Relaxed surfaces of La6Se6S20Hf10Na (C2/m)

Miller indices refer to the conventional cell with roughly a = 6.2 Å, b = 18.1 Å, c = 18.4 Å, beta = 90.2°. A slab's termination, or an adsorbate's site, needn't be the most stable one. Unless it was free, the lattice is the bulk crystal's, which may come from another functional.

A (101) slab (40 Hf, 24 La, 4 Na, 80 S and 24 Se atoms), relaxed in r2SCAN with the first 65 atoms held:
172
Lattice="17.9607 0 0 0 19.4223 0 0 0 27.9999" pbc="T T F"
Se 2.98 3.202 11.794
Se 14.98 3.202 11.794
Se 8.98 3.183 11.86
La 5.966 2.509 11.969
La 11.994 2.509 11.969
Hf 0 10.613 11.997
La 0 2.597 12.141
Hf 3.59 10.634 12.083
Hf 7.172 10.582 12.056
Hf 10.789 10.582 12.056
Hf 14.371 10.634 12.083
S 8.98 12.319 12.533
S 1.789 12.328 12.562
S 5.398 12.296 12.59
S 12.563 12.296 12.59
S 16.171 12.328 12.562
Na 0 14.509 12.914
S 5.398 16.722 13.239
S 12.563 16.722 13.239
S 1.789 16.689 13.266
S 8.98 16.698 13.296
S 16.171 16.689 13.266
La 0 6.998 13.688
Hf 3.59 18.383 13.745
Hf 14.371 18.383 13.745
Hf 0 18.404 13.831
Hf 7.172 18.436 13.772
Hf 10.789 18.436 13.772
La 5.966 7.086 13.859
La 11.994 7.086 13.859
Se 2.98 6.393 14.035
Se 8.98 6.412 13.968
Se 14.98 6.393 14.035
S 8.98 0.735 14.312
S 1.776 0.797 14.251
S 5.344 0.778 14.274
S 12.617 0.778 14.274
S 16.185 0.797 14.251
S 0 9.819 14.45
S 3.636 9.776 14.488
S 7.205 9.758 14.512
S 10.756 9.758 14.512
S 14.324 9.776 14.488
Se 6 4.162 14.727
Se 11.961 4.162 14.727
Se 0 4.143 14.794
La 3.014 3.468 14.903
La 14.947 3.468 14.903
Hf 8.98 11.573 14.931
Hf 1.809 11.541 14.99
Hf 16.152 11.541 14.99
Hf 5.391 11.593 15.017
Hf 12.57 11.593 15.017
La 8.98 3.557 15.075
S 0 13.279 15.467
S 3.582 13.255 15.524
S 7.191 13.287 15.496
S 10.77 13.287 15.496
S 14.378 13.255 15.524
Na 8.98 15.468 15.848
S 7.191 17.649 16.2
S 10.77 17.649 16.2
S 0 17.657 16.229
S 3.582 17.681 16.172
S 14.378 17.681 16.172
Se 2.945 4.59 8.148
Se 15.016 4.59 8.148
S 0 8.04 8.108
Se 8.98 4.546 8.156
La 0 5.129 8.249
La 5.911 5.313 8.3
La 12.05 5.313 8.3
S 3.698 7.85 8.507
S 14.262 7.85 8.507
S 7.235 7.887 8.498
S 10.725 7.887 8.498
Se 0 2.22 8.942
Se 5.964 2.316 8.87
Se 11.996 2.316 8.87
La 2.994 1.892 9.24
La 14.967 1.892 9.24
Hf 1.817 9.406 9.282
Hf 16.144 9.406 9.282
Hf 8.98 9.538 9.338
La 8.98 1.814 9.373
Hf 5.422 9.487 9.388
Hf 12.538 9.487 9.388
S 0 11.145 9.484
S 3.564 11.172 9.528
S 14.396 11.172 9.528
S 7.186 11.28 9.497
S 10.774 11.28 9.497
S 3.598 16.246 9.717
S 14.363 16.246 9.717
S 7.228 16.085 9.877
S 10.733 16.085 9.877
Na 8.98 13.722 10.094
S 0 15.922 10.117
La 8.98 6.053 10.782
Hf 1.795 17.359 10.937
Hf 5.399 17.357 10.903
Hf 12.562 17.357 10.903
Hf 16.166 17.359 10.937
La 3.063 6.193 10.95
La 14.897 6.193 10.95
Hf 8.98 17.402 10.985
Se 0 5.506 11.088
Se 6.018 5.447 11.183
Se 11.943 5.447 11.183
S 3.643 19.227 11.245
S 14.318 19.227 11.245
S 7.2 19.252 11.215
S 10.761 19.252 11.215
S 0 19.155 11.275
S 1.761 8.744 11.624
S 16.2 8.744 11.624
S 8.98 8.81 11.627
S 5.312 8.76 11.651
S 12.649 8.76 11.651
La 8.98 7.945 16.513
Hf 5.392 19.321 16.612
Hf 12.568 19.321 16.612
Hf 1.804 19.371 16.63
Hf 16.156 19.371 16.63
La 2.97 7.982 16.663
La 14.991 7.982 16.663
Hf 8.98 19.316 16.681
Se 0 7.332 16.851
Se 5.975 7.324 16.906
Se 11.986 7.324 16.906
S 0 1.743 17.123
S 3.67 1.784 17.087
S 7.226 1.798 17.119
S 10.735 1.798 17.119
S 14.291 1.784 17.087
Se 2.948 5.132 17.546
Se 15.013 5.132 17.546
S 1.842 10.74 17.513
S 16.119 10.74 17.513
S 5.362 10.83 17.488
S 8.98 10.802 17.543
S 12.599 10.83 17.488
Se 8.98 5.118 17.637
La 5.904 4.455 17.721
La 12.057 4.455 17.721
Hf 0 12.515 17.782
Hf 7.162 12.639 17.848
Hf 10.799 12.639 17.848
La 0 4.544 17.927
Hf 3.614 12.65 17.865
Hf 14.346 12.65 17.865
S 8.98 14.058 18.654
Na 0 16.234 18.7
S 1.734 13.873 18.871
S 5.393 13.911 18.919
S 12.568 13.911 18.919
S 16.227 13.873 18.871
S 8.98 18.758 19.147
S 1.828 18.804 19.22
S 16.133 18.804 19.22
S 5.38 18.877 19.223
S 12.58 18.877 19.223
Hf 3.577 1.232 19.401
Hf 14.383 1.232 19.401
Hf 0 1.118 19.456
Hf 7.222 1.146 19.478
Hf 10.739 1.146 19.478
S 5.426 2.806 20.118
S 12.534 2.806 20.118
S 1.735 2.737 20.16
S 16.225 2.737 20.16
S 8.98 2.335 20.691

A (201) slab (40 Hf, 24 La, 4 Na, 80 S and 24 Se atoms), relaxed in r2SCAN:
172
Lattice="17.9607 0 0 -8.9804 18.6944 0 0 0 29.3185" pbc="T T F"
S 8.98 5.037 7.423
S 5.417 4.502 7.923
S 12.544 4.502 7.923
S -1.717 4.595 7.893
S 1.717 4.595 7.893
Hf 0 6.131 8.831
Hf 7.228 6.066 8.787
Hf 10.733 6.066 8.787
Hf 3.579 5.97 8.866
Hf 14.382 5.97 8.866
S 5.38 7.705 9.234
S 12.581 7.705 9.234
S -1.84 7.795 9.265
S 1.84 7.795 9.265
S 8.98 7.813 9.347
La 0 2.567 9.743
Se 2.956 1.927 10.045
Se 8.98 1.859 9.985
Se 15.005 1.927 10.045
La 5.928 2.55 10.031
La 12.033 2.55 10.031
Na 0 10.181 10.086
Se -3.024 18.199 10.308
Se 3.024 18.199 10.308
Se 8.98 18.226 10.322
S -1.755 12.537 10.434
S 1.755 12.537 10.434
S -5.391 12.622 10.38
S 5.391 12.622 10.38
S 8.98 12.381 10.615
La -6.015 17.809 10.62
La 6.015 17.809 10.62
La 0 17.697 10.758
S 7.233 5.096 11.027
S 10.728 5.096 11.027
S 0 5.166 11.038
S 3.657 5.12 11.085
S 14.304 5.12 11.085
Hf 8.98 6.942 11.736
Hf -3.591 13.611 11.655
Hf 3.591 13.611 11.655
Hf 7.175 13.605 11.718
Hf 10.786 13.605 11.718
Hf -1.794 6.893 11.782
Hf 1.794 6.893 11.782
Hf 5.397 6.928 11.773
Hf 12.564 6.928 11.773
Hf 0 13.626 11.751
S 8.98 15.343 12.287
S -5.342 15.417 12.262
S -1.772 15.436 12.252
S 1.772 15.436 12.252
S 5.342 15.417 12.262
S -3.595 8.528 12.39
S 3.595 8.528 12.39
S 0 8.581 12.372
S 7.18 8.567 12.397
S 10.78 8.567 12.397
La 8.98 3.032 12.769
Se 0 2.335 12.911
La 2.959 3.036 12.946
La 15.002 3.036 12.946
Na 8.98 10.615 12.927
Se 5.982 2.35 13.021
Se 11.979 2.35 13.021
Se 2.978 0.034 13.366
Se 8.98 0.026 13.437
Se 14.983 0.034 13.366
La -3.014 17.978 13.411
La 3.014 17.978 13.411
La 8.98 18.009 13.588
S -3.603 12.606 13.832
S 3.603 12.606 13.832
S 5.361 5.663 13.94
S 12.599 5.663 13.94
S 0 12.58 13.91
S 7.162 12.575 13.896
S 10.799 12.575 13.896
S -1.776 5.631 14.006
S 1.776 5.631 14.006
S 8.98 5.719 13.958
Hf 3.591 7.348 14.624
Hf 7.156 7.34 14.632
Hf 10.804 7.34 14.632
Hf 14.37 7.348 14.624
Hf 0 7.367 14.572
Hf -5.389 14.27 14.694
Hf -1.824 14.277 14.687
Hf 1.824 14.277 14.687
Hf 5.389 14.27 14.694
Hf 8.98 14.251 14.747
S -7.204 15.986 15.313
S 7.204 15.986 15.313
S -1.818 9.042 15.423
S 1.818 9.042 15.423
S 8.98 9.038 15.408
S 0 15.899 15.36
S -3.619 15.954 15.379
S 3.619 15.954 15.379
S 5.377 9.012 15.487
S 12.584 9.012 15.487
La 0 3.609 15.73
Se 8.98 2.898 15.882
La 5.966 3.64 15.908
La 11.995 3.64 15.908
Se 2.978 2.889 15.952
Se 14.983 2.889 15.952
Se 5.982 0.573 16.298
Se 11.979 0.573 16.298
Se 0 0.588 16.407
Na 0 11.002 16.391
La -6.022 18.582 16.372
La 6.022 18.582 16.372
La 0 18.586 16.549
S 8.98 13.036 16.947
S -5.385 13.09 16.929
S -1.8 13.05 16.922
S 1.8 13.05 16.922
S 5.385 13.09 16.929
S 0 6.275 17.031
S 3.639 6.2 17.056
S 7.208 6.182 17.066
S 10.752 6.182 17.066
S 14.322 6.2 17.056
Hf -3.584 14.689 17.546
Hf 3.584 14.689 17.546
Hf 7.186 14.725 17.537
Hf 10.774 14.725 17.537
Hf -1.806 8.013 17.6
Hf 1.806 8.013 17.6
Hf 8.98 7.991 17.568
Hf 0 14.675 17.583
Hf 5.389 8.007 17.663
Hf 12.572 8.007 17.663
S -5.323 16.498 18.234
S 5.323 16.498 18.234
S -1.747 16.522 18.291
S 1.747 16.522 18.291
S 8.98 16.451 18.28
La 8.98 3.921 18.56
La 2.965 3.809 18.699
La 14.996 3.809 18.699
S 0 9.237 18.704
S -3.59 8.996 18.939
S 3.59 8.996 18.939
S 7.226 9.081 18.884
S 10.735 9.081 18.884
Se 0 3.392 18.997
Se 5.956 3.418 19.01
Se 12.004 3.418 19.01
Na 8.98 11.437 19.232
La 5.928 0.374 19.288
La 12.033 0.374 19.288
Se 2.956 0.997 19.273
Se 15.005 0.997 19.273
Se 8.98 1.064 19.333
La 0 0.356 19.575
S 0 13.805 19.971
S 7.141 13.823 20.053
S 10.82 13.823 20.053
S -3.6 13.912 20.084
S 3.6 13.912 20.084
Hf 8.98 15.487 20.488
Hf -5.401 15.647 20.452
Hf -1.753 15.551 20.531
Hf 1.753 15.551 20.531
Hf 5.401 15.647 20.452
S -7.264 17.023 21.426
S 7.264 17.023 21.426
S -3.563 17.116 21.395
S 3.563 17.116 21.395
S 0 16.581 21.895

A (20-1) slab (40 Hf, 24 La, 4 Na, 80 S and 24 Se atoms), relaxed in r2SCAN:
172
Lattice="17.9607 0 0 8.9804 18.7393 0 0 0 28.1918" pbc="T T F"
S 12.555 11.433 7.615
S 23.367 11.433 7.615
S 16.174 11.51 7.6
S 19.748 11.51 7.6
S 8.98 10.912 7.842
S 8.98 4.348 8.35
S 1.724 3.536 8.7
S 5.439 3.462 8.697
S 12.522 3.462 8.697
S 16.237 3.536 8.7
Hf 14.365 11.995 9.133
Hf 21.556 11.995 9.133
Hf 7.183 11.858 9.216
Hf 10.778 11.858 9.216
Hf 17.961 11.985 9.159
Se 8.98 16.705 9.372
Se 14.936 16.712 9.354
Se 20.985 16.712 9.354
La 11.95 16.23 9.516
La 23.971 16.23 9.516
Na 8.98 8.561 9.584
La 17.961 16.088 9.619
Se 8.98 0.318 9.798
La 17.961 1.029 9.798
Se 2.954 0.336 9.882
Se 15.007 0.336 9.882
Hf 7.214 4.673 10.024
Hf 10.747 4.673 10.024
La 5.923 0.937 10.078
La 12.038 0.937 10.078
Hf 3.582 4.539 10.057
Hf 14.379 4.539 10.057
Hf 17.961 4.692 10.07
S 8.98 13.331 10.278
S 12.589 13.445 10.318
S 23.333 13.445 10.318
S 16.195 13.502 10.334
S 19.727 13.502 10.334
S 14.371 10.308 10.85
S 21.55 10.308 10.85
S 17.961 10.283 10.869
S 5.383 6.084 10.965
S 12.578 6.084 10.965
S 16.113 6.122 11.019
S 19.808 6.122 11.019
S 7.149 10.195 10.958
S 10.811 10.195 10.958
S 8.98 6.191 11.133
S 7.246 3.042 11.836
S 10.715 3.042 11.836
S 3.681 3.025 11.889
S 14.28 3.025 11.889
S 17.961 3.073 11.856
Hf 12.58 11.563 12.242
Hf 16.145 11.582 12.225
Hf 19.776 11.582 12.225
Hf 23.342 11.563 12.242
La 14.946 15.495 12.222
La 20.975 15.495 12.222
Hf 8.98 11.531 12.282
Na 17.961 7.942 12.398
La 8.98 15.455 12.387
Se 11.956 16.217 12.415
Se 23.965 16.217 12.415
Se 17.961 16.195 12.485
Se 8.98 18.532 12.726
La 8.98 0.511 12.814
Se 14.962 18.524 12.835
Se 20.959 18.524 12.835
La 2.955 0.453 12.981
La 15.006 0.453 12.981
Hf 5.419 4.532 13.126
Hf 12.542 4.532 13.126
Hf 16.157 4.465 13.115
Hf 19.764 4.465 13.115
Hf 8.98 4.564 13.116
S 14.351 12.932 13.43
S 17.961 12.89 13.394
S 21.57 12.932 13.43
S 7.201 12.991 13.371
S 10.759 12.991 13.371
S 16.17 9.671 13.908
S 19.751 9.671 13.908
S 5.384 9.726 13.973
S 8.98 9.692 13.979
S 12.577 9.726 13.973
S 3.596 5.828 14.219
S 14.364 5.828 14.219
S 17.961 5.862 14.212
S 7.19 5.883 14.284
S 10.771 5.883 14.284
S 1.779 2.563 14.821
S 5.371 2.622 14.762
S 12.59 2.622 14.762
S 16.182 2.563 14.821
S 8.98 2.664 14.798
Hf 14.399 11.023 15.065
Hf 17.961 10.99 15.076
Hf 21.522 11.023 15.065
Hf 7.177 11.09 15.077
Hf 10.784 11.09 15.077
La 11.935 15.102 15.211
La 23.986 15.102 15.211
La 17.961 15.044 15.378
Se 14.962 15.77 15.357
Se 20.959 15.77 15.357
Se 8.98 15.761 15.466
Se 17.961 18.099 15.707
La 17.961 0.099 15.805
Na 8.98 7.612 15.793
Se 11.956 18.077 15.777
Se 23.965 18.077 15.777
Hf 3.599 3.991 15.949
Hf 14.362 3.991 15.949
Hf 17.961 4.023 15.91
La 5.966 0.059 15.97
La 11.995 0.059 15.97
Hf 7.165 3.973 15.967
Hf 10.796 3.973 15.967
S 8.98 12.482 16.336
S 12.661 12.529 16.302
S 23.26 12.529 16.302
S 16.226 12.513 16.356
S 19.695 12.513 16.356
S 17.961 9.364 17.059
S 16.13 5.359 17.234
S 19.792 5.359 17.234
S 7.133 9.433 17.173
S 10.828 9.433 17.173
S 14.364 9.47 17.227
S 21.558 9.47 17.227
S 5.391 5.246 17.342
S 12.57 5.246 17.342
S 8.98 5.271 17.323
S 3.608 2.109 17.874
S 7.214 2.052 17.858
S 10.746 2.052 17.858
S 14.352 2.109 17.874
S 17.961 2.223 17.913
Hf 8.98 10.862 18.122
Hf 5.399 11.015 18.135
Hf 12.562 11.015 18.135
La 14.903 14.618 18.114
La 21.018 14.618 18.114
Hf 16.194 10.881 18.167
Hf 19.728 10.881 18.167
Se 11.934 15.218 18.31
Se 23.987 15.218 18.31
La 8.98 14.526 18.394
Se 17.961 15.236 18.394
Na 17.961 6.993 18.608
La 17.961 18.206 18.573
La 11.95 18.064 18.676
La 23.971 18.064 18.676
Se 8.98 17.588 18.819
Se 14.936 17.581 18.838
Se 20.985 17.581 18.838
Hf 8.98 3.569 19.032
Hf 1.797 3.697 18.976
Hf 16.163 3.697 18.976
Hf 5.385 3.56 19.059
Hf 12.576 3.56 19.059
S 7.256 12.018 19.492
S 10.704 12.018 19.492
S 14.419 12.092 19.495
S 21.502 12.092 19.495
S 17.961 11.206 19.841
S 17.961 4.642 20.35
S 7.193 4.044 20.592
S 10.767 4.044 20.592
S 3.574 4.121 20.577
S 14.386 4.121 20.577
